Relaxed structures: Fm-3m Pt(111) on R-3c TeO3(0001)

6 cells of Pt(111) on 2 of TeO3(0001), with [1-21] along [2-1-10]; the film is strained by +1.3% and +1.3% in the plane and −1.6% along its normal. The learned potential PET-MAD placed the film on the substrate, for up to three pairs of terminations. DFT then relaxed up to 6 Å on each side of the interface, with the rest of the substrate held and the rest of the film rigid, and the same atoms of each slab alone.

The interface (54 O, 36 Pt and 18 Te atoms), relaxed in r2SCAN+rVV10:
108
Lattice="2.4415 4.2288 0 -7.3246 4.2288 0 0 0 48" pbc="T T F"
O -3 1.966 7.367
O 0.352 1.129 7.738
O 1.716 4.545 7.935
Te -2.31 1.37 8.917
Te -5.026 5.646 8.901
O -5.611 4.107 9.848
O -0.688 4.101 9.772
O -3.314 5.719 9.927
O -3.275 2.679 9.988
O 1.573 2.761 10.033
O -0.813 1.506 10.101
Te -2.426 6.992 11.081
Te 0.011 2.85 11.176
O 0.746 1.42 12.214
O -1.587 2.915 12.196
O -4.025 4.127 12.162
O 0.855 4.203 12.199
O -1.706 5.593 12.175
O -4.025 7.141 12.167
Te -7.307 4.229 13.318
Te -2.459 4.228 13.316
O -0.877 1.299 14.403
O -3.128 2.819 14.403
O -5.761 4.339 14.403
O -0.878 4.339 14.403
O -3.319 5.528 14.403
O -5.57 7.048 14.403
Te -2.442 1.41 15.49
Te -4.883 5.638 15.49
O 0.877 1.52 16.577
O -1.564 2.709 16.577
O -4.197 4.229 16.577
O 0.686 4.229 16.577
O -1.564 5.749 16.577
O -4.005 6.938 16.577
Te -4.883 2.819 17.664
Te 0 2.819 17.664
O -0.687 1.41 18.75
O -3.319 2.929 18.75
O 1.564 2.929 18.75
O -5.761 4.119 18.75
O -0.878 4.119 18.75
O -3.128 5.638 18.75
Te 0 0 19.837
Te -2.442 4.229 19.837
O -1.755 2.819 20.924
O -4.005 4.339 20.924
O 0.878 4.339 20.924
O -6.447 5.528 20.924
O -1.564 5.528 20.924
O -4.197 7.048 20.924
Te -2.435 1.412 22.035
Te -4.893 5.636 22.017
O -3.324 2.741 23.105
O -5.609 4.23 23.115
O -0.696 4.215 23.08
O -3.318 5.722 23.096
O -5.741 6.928 23.134
O -0.875 1.527 23.157
Te 0.021 2.853 24.248
Te -2.465 7.037 24.18
O -1.703 5.617 25.223
O -4.074 4.169 25.271
O -4.002 7.128 25.322
O -1.565 2.937 25.353
O 0.847 4.112 25.356
O 0.677 1.478 25.456
Te -2.536 4.263 26.332
Te -7.2 4.209 26.525
O -2.84 2.818 27.513
O -5.492 4.458 27.467
O -2.92 5.707 27.49
Pt -5.506 4.408 29.426
Pt -5.477 7.248 29.432
Pt -0.547 1.578 29.494
Pt -2.953 2.948 29.488
Pt -0.506 4.377 29.536
Pt -3.01 5.774 29.466
Pt -4.651 2.971 31.641
Pt -7.068 4.384 31.741
Pt -2.194 4.396 31.73
Pt -4.643 5.782 31.661
Pt -2.186 1.599 31.761
Pt 0.271 2.989 31.763
Pt -1.385 2.996 33.944
Pt -3.852 4.366 33.898
Pt 1.066 4.406 33.946
Pt -6.255 5.796 33.928
Pt -1.403 5.804 33.932
Pt -3.83 7.179 33.913
Pt -0.584 1.554 36.13
Pt -3.026 2.964 36.13
Pt -5.467 4.373 36.13
Pt -0.584 4.373 36.13
Pt -3.026 5.783 36.13
Pt -5.467 7.192 36.13
Pt -2.21 1.556 38.342
Pt -4.651 2.966 38.342
Pt 0.232 2.966 38.342
Pt -7.093 4.375 38.342
Pt -2.21 4.375 38.342
Pt -4.651 5.785 38.342
Pt -1.393 2.97 40.593
Pt -3.835 4.38 40.593
Pt 1.048 4.38 40.593
Pt -6.276 5.789 40.593
Pt -1.393 5.789 40.593
Pt -3.835 7.199 40.593

The slab of R-3c TeO3(0001) alone (54 O and 18 Te atoms), relaxed in r2SCAN+rVV10:
72
Lattice="2.4415 4.2288 0 -7.3246 4.2288 0 0 0 34.56" pbc="T T F"
O -3 1.966 6.959
O 0.352 1.129 7.33
O 1.716 4.545 7.527
Te -2.31 1.37 8.509
Te -5.026 5.646 8.493
O -5.611 4.107 9.44
O -0.688 4.101 9.364
O -3.314 5.719 9.519
O -3.275 2.679 9.58
O 1.573 2.761 9.624
O -0.813 1.506 9.693
Te -2.426 6.992 10.673
Te 0.011 2.85 10.768
O 0.746 1.42 11.806
O -1.587 2.915 11.788
O -4.025 4.127 11.754
O 0.855 4.203 11.791
O -1.706 5.593 11.767
O -4.025 7.141 11.759
Te -7.307 4.229 12.91
Te -2.459 4.228 12.909
O -0.877 1.299 13.995
O -3.128 2.819 13.995
O -5.761 4.339 13.995
O -0.878 4.339 13.995
O -3.319 5.528 13.995
O -5.57 7.048 13.995
Te -2.442 1.41 15.082
Te -4.883 5.638 15.082
O 0.877 1.52 16.169
O -1.564 2.709 16.169
O -4.197 4.229 16.169
O 0.686 4.229 16.169
O -1.564 5.749 16.169
O -4.005 6.938 16.169
Te -4.883 2.819 17.256
Te 0 2.819 17.256
O -0.687 1.41 18.342
O -3.319 2.929 18.342
O 1.564 2.929 18.342
O -5.761 4.119 18.342
O -0.878 4.119 18.342
O -3.128 5.638 18.342
Te 0 0 19.429
Te -2.442 4.229 19.429
O -1.755 2.819 20.516
O -4.005 4.339 20.516
O 0.878 4.339 20.516
O -6.447 5.528 20.516
O -1.564 5.528 20.516
O -4.197 7.048 20.516
Te -2.434 1.408 21.593
Te -4.892 5.639 21.639
O -0.862 1.462 22.696
O -3.291 2.74 22.659
O -0.717 4.251 22.665
O -3.311 5.735 22.727
O 1.513 2.71 22.754
O -5.553 4.219 22.753
Te -4.796 2.776 23.814
Te -0.12 2.844 23.796
O -1.647 2.958 24.809
O -4.051 7.074 24.816
O -1.675 5.58 24.874
O 0.71 1.51 25.027
O 0.784 4.133 25.009
O -4.122 4.036 25.064
Te -4.855 8.416 25.811
Te -2.533 4.394 26.197
O -3.441 5.659 27.078
O -1.684 3.355 27.372
O -7.29 4.215 27.567

The strained slab of Fm-3m Pt(111) alone (36 Pt atoms), relaxed in r2SCAN+rVV10:
36
Lattice="2.4415 4.2288 0 -7.3246 4.2288 0 0 0 25.6" pbc="T T F"
Pt -0.604 1.617 7.27
Pt -3.047 3.025 7.269
Pt -5.488 4.435 7.269
Pt -0.604 4.435 7.27
Pt -3.047 5.845 7.269
Pt -5.488 7.255 7.269
Pt -2.236 1.607 9.516
Pt -4.678 3.015 9.516
Pt 0.206 3.017 9.516
Pt -7.119 4.425 9.515
Pt -2.236 4.426 9.515
Pt -4.678 5.834 9.515
Pt -1.427 3.006 11.71
Pt -3.869 4.415 11.71
Pt 1.015 4.416 11.71
Pt -6.31 5.825 11.71
Pt -1.427 5.825 11.71
Pt -3.869 7.234 11.71
Pt -0.618 1.587 13.906
Pt -3.059 2.997 13.906
Pt -5.501 4.406 13.906
Pt -0.618 4.406 13.906
Pt -3.059 5.816 13.906
Pt -5.501 7.226 13.906
Pt -2.243 1.589 16.117
Pt -4.685 2.999 16.117
Pt 0.198 2.999 16.117
Pt -7.126 4.409 16.117
Pt -2.243 4.409 16.117
Pt -4.685 5.818 16.117
Pt -1.427 3.003 18.368
Pt -3.868 4.413 18.368
Pt 1.015 4.413 18.368
Pt -6.31 5.822 18.368
Pt -1.427 5.822 18.368
Pt -3.868 7.232 18.368

The interface (54 O, 36 Pt and 18 Te atoms), relaxed in r2SCAN+rVV10:
108
Lattice="2.4415 4.2288 0 -7.3246 4.2288 0 0 0 46.08" pbc="T T F"
Te -7.183 4.37 6.993
O -1.114 6.045 7.48
O -2.249 2.693 7.561
O -4.383 4.519 7.595
O 0.869 4.332 7.83
O -4.084 7.137 7.943
O 0.692 1.657 7.975
Te -2.439 1.42 9.01
Te -4.862 5.625 8.962
O -0.762 4.173 9.951
O -3.246 5.713 10.02
O -0.863 1.478 10.086
O -3.299 2.752 10.079
O -5.703 6.983 10.104
O -5.623 4.278 10.151
Te 0.024 2.825 11.178
Te -2.454 7.053 11.172
O -1.571 2.915 12.241
O 0.716 1.417 12.279
O -4.019 4.15 12.268
O 0.851 4.175 12.255
O -1.724 5.635 12.254
O -4.028 7.117 12.28
Te 0 0 13.37
Te -2.442 4.229 13.37
O -0.877 1.299 14.457
O -3.128 2.819 14.457
O -5.761 4.339 14.457
O -0.878 4.339 14.457
O -3.319 5.528 14.457
O -5.57 7.048 14.457
Te -2.442 1.41 15.544
Te -4.883 5.638 15.544
O 0.877 1.52 16.63
O -1.564 2.709 16.63
O -4.197 4.229 16.63
O 0.686 4.229 16.63
O -1.564 5.749 16.63
O -4.005 6.938 16.63
Te -4.883 2.819 17.717
Te 0 2.819 17.717
O -0.687 1.41 18.804
O -3.319 2.929 18.804
O 1.564 2.929 18.804
O -5.761 4.119 18.804
O -0.878 4.119 18.804
O -3.128 5.638 18.804
Te 0 0 19.891
Te -2.442 4.229 19.891
O -4.062 4.364 20.935
O -1.732 2.781 20.954
O 0.926 4.313 21.039
O -1.532 5.488 21.008
O -6.502 5.589 20.978
O -4.194 7.048 20.969
Te -2.389 1.402 22.123
Te -4.943 5.66 22.051
O -3.322 2.834 23.002
O -5.739 4.21 23.075
O -3.317 5.703 23.062
O -0.591 4.13 23.151
O -5.676 6.894 23.323
O -0.904 1.552 23.365
Te -4.901 2.836 24.072
Te 0.079 2.832 24.475
O -1.456 5.653 24.922
O -4.183 4.242 25.076
O 0.673 1.403 25.595
O 0.843 4.182 25.591
O -3.626 6.627 25.636
O -1.664 3.063 25.662
Te -2.654 4.742 26.064
Pt 0.922 4.112 27.611
Pt -6.387 5.632 27.601
Pt -3.956 7.146 27.724
Pt -1.497 2.615 27.838
Pt -3.979 4.114 28.106
Pt -1.453 5.526 28.121
Pt -7.207 4.24 29.91
Pt 0.139 2.865 30.018
Pt -2.239 1.416 30.144
Pt -4.854 5.669 30.071
Pt -2.412 6.987 30.227
Pt -2.354 4.167 30.278
Pt -0.65 1.452 32.318
Pt -5.635 4.256 32.335
Pt -5.582 7.11 32.291
Pt -3.177 2.777 32.394
Pt -0.667 4.242 32.352
Pt -3.22 5.618 32.389
Pt -1.524 2.834 34.56
Pt -3.965 4.244 34.56
Pt 0.918 4.244 34.56
Pt -6.407 5.654 34.56
Pt -1.524 5.653 34.56
Pt -3.965 7.063 34.56
Pt -2.338 1.422 36.771
Pt -4.78 2.831 36.771
Pt 0.103 2.831 36.771
Pt -7.221 4.241 36.771
Pt -2.338 4.241 36.771
Pt -4.78 5.651 36.771
Pt -0.713 1.417 39.022
Pt -3.154 2.827 39.022
Pt -5.596 4.237 39.022
Pt -0.713 4.237 39.022
Pt -3.154 5.646 39.022
Pt -5.596 7.056 39.022

The slab of R-3c TeO3(0001) alone (54 O and 18 Te atoms), relaxed in r2SCAN+rVV10:
72
Lattice="2.4415 4.2288 0 -7.3246 4.2288 0 0 0 33.6" pbc="T T F"
Te -7.183 4.37 7.168
O -2.249 2.693 7.735
O -1.114 6.045 7.654
O -4.383 4.519 7.769
O 0.869 4.332 8.004
O 0.692 1.657 8.149
O -4.084 7.137 8.117
Te -4.862 5.625 9.136
Te -2.439 1.42 9.184
O -0.762 4.173 10.125
O -3.246 5.713 10.194
O -0.863 1.478 10.26
O -3.299 2.752 10.252
O -5.623 4.278 10.325
O -5.703 6.983 10.278
Te -2.454 7.053 11.346
Te 0.024 2.825 11.352
O -1.571 2.915 12.415
O -4.019 4.15 12.443
O 0.851 4.175 12.429
O -1.724 5.635 12.428
O 0.716 1.417 12.453
O -4.028 7.117 12.454
Te 0 0 13.544
Te -2.442 4.229 13.544
O -0.877 1.299 14.631
O -3.128 2.819 14.631
O -5.761 4.339 14.631
O -0.878 4.339 14.631
O -3.319 5.528 14.631
O -5.57 7.048 14.631
Te -2.442 1.41 15.718
Te -4.883 5.638 15.718
O 0.877 1.52 16.805
O -1.564 2.709 16.805
O -4.197 4.229 16.805
O 0.686 4.229 16.805
O -1.564 5.749 16.805
O -4.005 6.938 16.805
Te -4.883 2.819 17.891
Te 0 2.819 17.891
O -0.687 1.41 18.978
O -3.319 2.929 18.978
O 1.564 2.929 18.978
O -5.761 4.119 18.978
O -0.878 4.119 18.978
O -3.128 5.638 18.978
Te 0 0 20.065
Te -2.442 4.229 20.065
O 0.846 4.291 21.126
O -6.421 5.569 21.125
O -1.793 2.784 21.174
O -3.989 4.375 21.171
O -1.595 5.515 21.183
O -4.14 7.09 21.169
Te -4.853 5.702 22.239
Te -0.036 5.564 22.273
O -0.816 1.341 23.23
O -3.364 2.679 23.326
O -5.534 4.292 23.269
O 1.585 2.764 23.386
O -0.714 4.137 23.4
O -3.372 5.834 23.484
Te -0.022 2.59 24.435
Te -4.863 2.979 24.493
O -1.768 2.411 25.315
O -6.554 3.909 25.531
O -3.79 4.121 25.611
O -6.413 5.266 25.661
O -1.906 5.856 25.816
O 0.129 3.839 25.903
Te -1.949 4.008 26.353
